Relaxed crystal structures

SrCa2In2Ge (Cmcm), relaxed in r2SCAN:
{"group": "Cmcm", "cell": {"a": 4.573, "b": 11.781, "c": 13.556}, "sites": [["Sr", "4c", 0, 0.1554, 0.25], ["Ca", "8f", 0, 0.1311, 0.5964], ["In", "8f", 0, 0.4198, 0.5823], ["Ge", "4c", 0, 0.4366, 0.25]]}

SrMgIn6 (Fm-3m), relaxed in r2SCAN:
{"group": "Fm-3m", "cell": {"a": 9.436}, "sites": [["Sr", "4a", 0, 0, 0], ["Mg", "4b", 0.5, 0.5, 0.5], ["In", "24d", 0, 0.25, 0.25]]}

SrTl2In (P4/mmm), relaxed in r2SCAN:
{"group": "P4/mmm", "cell": {"a": 4.963, "c": 4.807}, "sites": [["Sr", "1a", 0, 0, 0], ["In", "1c", 0.5, 0.5, 0], ["Tl", "2e", 0, 0.5, 0.5]]}

SrInSn2 (P4/mmm), relaxed in r2SCAN:
{"group": "P4/mmm", "cell": {"a": 4.878, "c": 4.764}, "sites": [["Sr", "1a", 0, 0, 0], ["In", "1c", 0.5, 0.5, 0], ["Sn", "2e", 0, 0.5, 0.5]]}

SrCd2In (P4/mmm), relaxed in PBEsol:
{"group": "P4/mmm", "cell": {"a": 4.797, "c": 4.614}, "sites": [["Sr", "1a", 0, 0, 0], ["In", "1c", 0.5, 0.5, 0], ["Cd", "2e", 0, 0.5, 0.5]]}

SrIn7 (P4/mmm), relaxed in r2SCAN:
{"group": "P4/mmm", "cell": {"a": 5.029, "c": 8.667}, "sites": [["Sr", "1a", 0, 0, 0], ["In", "1c", 0.5, 0.5, 0], ["In", "4i", 0, 0.5, 0.2727], ["In", "1b", 0, 0, 0.5], ["In", "1d", 0.5, 0.5, 0.5]]}

SrIn3 (Pm-3m), relaxed in PBEsol:
{"group": "Pm-3m", "cell": {"a": 4.759}, "sites": [["Sr", "1a", 0, 0, 0], ["In", "3c", 0, 0.5, 0.5]]}

SrIn (Pm-3m), relaxed in PBEsol:
{"group": "Pm-3m", "cell": {"a": 4.001}, "sites": [["Sr", "1a", 0, 0, 0], ["In", "1b", 0.5, 0.5, 0.5]]}

SrCaTl4In2 (I4/mmm), relaxed in r2SCAN:
{"group": "I4/mmm", "cell": {"a": 6.927, "c": 9.489}, "sites": [["Sr", "2a", 0, 0, 0], ["Ca", "2b", 0, 0, 0.5], ["In", "4c", 0, 0.5, 0], ["Tl", "8f", 0.25, 0.25, 0.25]]}
